Relaxed crystal structures

K2AgZnF6 (P4/mmm), relaxed in r2SCAN:
{"group": "P4/mmm", "cell": {"a": 4.148, "c": 8.62}, "sites": [["Ag", "1a", 0, 0, 0], ["Zn", "1b", 0, 0, 0.5], ["K", "2h", 0.5, 0.5, 0.271], ["F", "2f", 0, 0.5, 0], ["F", "2e", 0, 0.5, 0.5], ["F", "2g", 0, 0, 0.2728]]}

K2MoO3F (I4mm), relaxed in r2SCAN:
{"group": "I4mm", "cell": {"a": 3.898, "c": 13.608}, "sites": [["Mo", "2a", 0, 0, 0.02], ["K", "2a", 0, 0, 0.3599], ["K", "2a", 0, 0, 0.6634], ["O", "4b", 0, 0.5, 0.0067], ["O", "2a", 0, 0, 0.1526], ["F", "2a", 0, 0, 0.8565]]}

RbKAgMgF6 (P4mm), relaxed in r2SCAN:
{"group": "P4mm", "cell": {"a": 4.128, "c": 8.705}, "sites": [["Ag", "1a", 0, 0, 0], ["Mg", "1a", 0, 0, 0.4953], ["K", "1b", 0.5, 0.5, 0.2712], ["Rb", "1b", 0.5, 0.5, 0.7345], ["F", "2c", 0.5, 0, 0.0025], ["F", "2c", 0.5, 0, 0.493], ["F", "1a", 0, 0, 0.2716], ["F", "1a", 0, 0, 0.7206]]}

KTiF4 (P4/mmm), relaxed in PBEsol:
{"group": "P4/mmm", "cell": {"a": 3.885, "c": 6.507}, "sites": [["Ti", "1a", 0, 0, 0], ["K", "1d", 0.5, 0.5, 0.5], ["F", "2f", 0, 0.5, 0], ["F", "2g", 0, 0, 0.2979]]}

KAg(CO3)F (Pmc21), relaxed in PBEsol:
{"group": "Pmc2_1", "cell": {"a": 4.344, "b": 5.174, "c": 9.063}, "sites": [["K", "2a", 0, 0.2171, 0], ["Ag", "2b", 0.5, 0.2851, 0.3487], ["C", "2b", 0.5, 0.2788, 0.6697], ["O", "2b", 0.5, 0.1188, 0.56], ["O", "2b", 0.5, 0.1953, 0.8011], ["O", "2b", 0.5, 0.4745, 0.1419], ["F", "2a", 0, 0.2937, 0.3525]]}

KNbOF3 (P4mm), relaxed in PBEsol:
{"group": "P4mm", "cell": {"a": 4.062, "c": 6.667}, "sites": [["Nb", "1a", 0, 0, 0.039], ["K", "1b", 0.5, 0.5, 0.5713], ["F", "2c", 0.5, 0, -0.0076], ["O", "1a", 0, 0, 0.3021], ["F", "1a", 0, 0, 0.7241]]}

KMgNbOF5 (P4mm), relaxed in r2SCAN:
{"group": "P4mm", "cell": {"a": 4.119, "c": 7.952}, "sites": [["Nb", "1a", 0, 0, 0], ["Mg", "1a", 0, 0, 0.5002], ["K", "1b", 0.5, 0.5, 0.2863], ["F", "2c", 0.5, 0, -0.0147], ["F", "2c", 0.5, 0, 0.481], ["O", "1a", 0, 0, 0.2242], ["F", "1a", 0, 0, 0.7463]]}
